Relaxed surfaces of Ca2Nb2O7 (Fd-3m)

Miller indices refer to the conventional cell with roughly a = 10.4 Å. A slab's termination, or an adsorbate's site, needn't be the most stable one. Unless it was free, the lattice is the bulk crystal's, which may come from another functional.

A (211) slab (20 Ca, 20 Nb and 70 O atoms), relaxed in r2SCAN+rVV10 with the first 38 atoms held:
110
Lattice="7.3592 0 0 0 18.0263 0 0 0 25.6421" pbc="T T F"
O 1.84 4.916 11.179
O 1.84 9.423 11.179
O 4.098 10.925 11.517
O 6.941 10.925 11.517
O 4.098 15.432 11.517
O 6.941 15.432 11.517
Ca 0 0 11.759
Ca 3.68 0 11.759
Nb 0 9.013 11.759
Nb 3.68 9.013 11.759
O 0.418 2.595 12
O 3.262 2.595 12
O 0.418 7.101 12
O 3.262 7.101 12
O 5.519 8.603 12.338
O 5.519 13.11 12.338
Nb 1.84 6.009 12.821
Ca 5.519 6.009 12.821
O 1.84 12.769 12.821
Ca 1.84 15.022 12.821
Nb 5.519 15.022 12.821
O 1.84 17.275 12.821
O 5.519 3.414 13.304
O 5.519 16.934 13.304
O 0.418 4.916 13.642
O 3.262 4.916 13.642
O 0.418 9.423 13.642
O 3.262 9.423 13.642
Nb 0 3.004 13.883
Nb 3.68 3.004 13.883
Ca 0 12.018 13.883
Ca 3.68 12.018 13.883
O 4.098 1.092 14.125
O 6.941 1.092 14.125
O 4.098 14.612 14.125
O 6.941 14.612 14.125
O 1.84 2.595 14.463
O 1.84 7.101 14.463
O 0.377 0.173 7.243
O 5.653 8.607 7.19
O 2.693 1.591 7.42
Nb 3.728 3.003 7.639
O 3.467 14.264 7.729
O 5.319 2.315 7.776
Ca 0.012 12.341 7.783
O 0.304 14.564 7.83
Nb 1.63 0.006 8.492
O 3.181 16.955 8.588
Ca 5.677 17.883 8.594
O 1.907 6.667 8.664
O 1.36 10.988 8.65
Ca 1.844 8.896 8.778
Nb 5.595 9.23 8.808
O 5.583 11.074 8.835
O 5.519 15.675 9.132
O 3.382 3.592 9.337
Nb 3.667 15.009 9.273
O 0.396 3.519 9.432
Nb 0.028 15.07 9.548
O 0.432 17.095 9.604
Ca 0.161 5.907 9.756
O 7.027 8.443 9.817
O 4.058 8.543 9.757
Ca 3.572 6.051 9.896
O 6.96 13.126 9.936
O 4.051 13.123 10.014
O 1.946 1.185 10.053
O 1.871 14.756 10.122
O 5.502 0.803 10.578
Nb 1.665 3.005 10.601
Ca 1.85 12.11 10.648
O 5.536 5.308 10.669
Nb 5.463 12.191 10.716
Ca 5.509 3.011 10.772
Ca 5.509 9.007 14.87
Nb 5.463 17.853 14.926
O 5.536 6.709 14.973
Nb 1.665 9.013 15.041
Ca 1.85 17.934 14.994
O 5.502 11.215 15.064
O 1.871 15.288 15.52
O 1.946 10.832 15.59
O 4.051 16.921 15.628
Ca 3.572 5.967 15.746
O 6.96 16.918 15.706
O 7.027 3.575 15.825
O 4.058 3.474 15.885
Ca 0.161 6.111 15.886
O 0.432 12.949 16.038
Nb 0.028 14.974 16.094
O 0.396 8.499 16.21
O 3.382 8.425 16.305
Nb 3.667 15.035 16.369
O 5.519 14.369 16.51
O 5.583 0.944 16.807
Nb 5.595 2.787 16.834
Ca 1.844 3.121 16.864
O 1.36 1.03 16.992
O 1.907 5.35 16.979
Ca 5.677 12.16 17.048
Nb 1.63 12.011 17.15
O 3.181 13.089 17.054
O 0.304 15.48 17.812
O 5.319 9.703 17.866
O 3.467 15.78 17.913
Ca 0.012 17.703 17.859
Nb 3.728 9.015 18.003
O 2.693 10.427 18.222
O 0.377 11.845 18.399
O 5.653 3.411 18.453

A (211) slab (32 Ca, 32 Nb and 112 O atoms), relaxed in r2SCAN+rVV10 with the first 60 atoms held:
176
Lattice="7.3592 0 0 0 18.0263 0 0 0 32.0154" pbc="T T F"
O 5.519 3.414 13.304
O 5.519 16.934 13.304
O 0.418 4.916 13.642
O 3.262 4.916 13.642
O 0.418 9.423 13.642
O 3.262 9.423 13.642
Nb 0 3.004 13.883
Nb 3.68 3.004 13.883
Ca 0 12.018 13.883
Ca 3.68 12.018 13.883
O 4.098 1.092 14.125
O 6.941 1.092 14.125
O 4.098 14.612 14.125
O 6.941 14.612 14.125
O 1.84 2.595 14.463
O 1.84 7.101 14.463
Ca 1.84 0 14.945
Nb 5.519 0 14.945
O 5.519 6.76 14.945
Nb 1.84 9.013 14.945
Ca 5.519 9.013 14.945
O 5.519 11.266 14.945
O 1.84 10.925 15.428
O 1.84 15.432 15.428
O 4.098 3.414 15.766
O 6.941 3.414 15.766
O 4.098 16.934 15.766
O 6.941 16.934 15.766
Ca 0 6.009 16.008
Ca 3.68 6.009 16.008
Nb 0 15.022 16.008
Nb 3.68 15.022 16.008
O 0.418 8.603 16.249
O 3.262 8.603 16.249
O 0.418 13.11 16.249
O 3.262 13.11 16.249
O 5.519 1.092 16.587
O 5.519 14.612 16.587
O 1.84 0.751 17.07
Ca 1.84 3.004 17.07
Nb 5.519 3.004 17.07
O 1.84 5.258 17.07
Nb 1.84 12.018 17.07
Ca 5.519 12.018 17.07
O 5.519 4.916 17.553
O 5.519 9.423 17.553
O 0.418 10.925 17.891
O 3.262 10.925 17.891
O 0.418 15.432 17.891
O 3.262 15.432 17.891
Ca 0 0 18.132
Ca 3.68 0 18.132
Nb 0 9.013 18.132
Nb 3.68 9.013 18.132
O 4.098 2.595 18.374
O 6.941 2.595 18.374
O 4.098 7.101 18.374
O 6.941 7.101 18.374
O 1.84 8.603 18.712
O 1.84 13.11 18.712
O 5.64 8.554 7.23
O 0.339 0.239 7.356
O 2.742 1.526 7.433
O 3.449 14.246 7.587
Nb 3.759 2.959 7.676
O 5.353 2.277 7.837
Ca 0.026 12.227 7.764
O 0.325 14.495 7.789
Nb 1.644 0.021 8.543
O 1.421 10.945 8.625
O 3.172 16.902 8.555
Ca 5.675 17.88 8.64
O 1.952 6.607 8.656
Ca 1.879 8.816 8.784
Nb 5.608 9.176 8.849
O 5.611 11.047 8.831
Nb 3.65 14.977 9.126
O 5.527 15.584 9.117
O 0.454 3.509 9.431
O 3.404 3.54 9.36
Nb 0.06 15.017 9.48
O 0.459 16.996 9.621
Ca 0.194 5.888 9.779
O 7.064 8.392 9.797
O 4.074 8.489 9.778
Ca 3.612 6.027 9.929
O 7.003 13.082 9.932
O 4.098 13.144 9.964
O 1.975 1.158 10.072
O 1.908 14.682 10.077
O 5.5 0.725 10.626
Ca 1.922 12.056 10.569
Nb 1.667 2.999 10.656
O 5.57 5.254 10.666
Nb 5.483 12.167 10.667
Ca 5.522 2.977 10.803
O 1.904 4.9 11.208
O 1.874 9.325 11.186
O 4.138 10.81 11.347
O 6.867 10.765 11.38
O 4.102 15.522 11.503
O 6.964 15.337 11.556
Nb 0.065 9.031 11.777
Nb 3.738 9.011 11.816
Ca 7.279 17.839 11.839
Ca 3.709 18.001 11.875
O 0.375 2.543 11.982
O 3.275 2.629 12.018
O 0.425 7.054 12.002
O 3.287 7.082 12.013
O 5.537 8.526 12.305
O 5.51 13 12.367
O 1.848 12.667 12.731
Nb 5.45 15.048 12.697
Nb 1.849 6.003 12.839
Ca 5.569 6.002 12.833
Ca 1.824 14.99 12.773
O 1.829 17.294 12.818
Ca 1.889 6.015 19.182
Nb 5.529 6.015 19.176
O 5.508 12.75 19.198
Ca 5.504 15.054 19.243
Nb 1.771 14.996 19.319
O 5.528 17.377 19.284
O 1.831 17.044 19.649
O 1.857 3.492 19.711
O 6.966 4.935 20.003
O 4.104 4.964 20.013
O 6.954 9.389 19.997
O 4.055 9.475 20.033
Ca 0.029 12.043 20.14
Nb 0.059 3.007 20.199
Nb 3.745 2.987 20.238
Ca 3.6 12.205 20.176
O 0.423 14.522 20.512
O 3.284 14.707 20.46
O 3.188 1.253 20.636
O 0.458 1.207 20.668
O 5.554 2.692 20.829
O 5.584 7.118 20.808
Ca 1.842 9.04 21.212
O 1.89 6.764 21.35
Nb 1.803 17.877 21.348
Nb 5.346 9.019 21.36
O 1.82 11.293 21.389
Ca 5.602 17.988 21.446
O 5.654 10.86 21.944
O 5.587 15.362 21.939
Ca 7.292 5.991 22.086
O 0.418 16.9 22.051
O 3.323 16.962 22.083
O 0.394 3.528 22.237
O 3.385 3.625 22.218
Ca 3.873 6.13 22.236
O 4.138 13.048 22.395
Nb 3.739 15.027 22.535
O 4.133 8.509 22.584
O 7.084 8.478 22.655
O 1.848 14.46 22.898
Nb 7.33 15.067 22.889
O 1.931 0.971 23.185
Nb 1.928 2.842 23.166
Ca 5.558 3.201 23.231
O 5.1 1.073 23.391
O 5.632 5.411 23.36
Ca 1.995 12.164 23.375
Nb 5.323 11.997 23.472
O 6.851 13.142 23.46
O 1.673 9.741 24.178
O 4.004 15.549 24.226
Nb 0.079 9.058 24.339
Ca 3.705 17.817 24.252
O 7.128 15.798 24.428
O 6.422 10.492 24.583
O 4.019 11.778 24.659
O 1.961 3.464 24.786
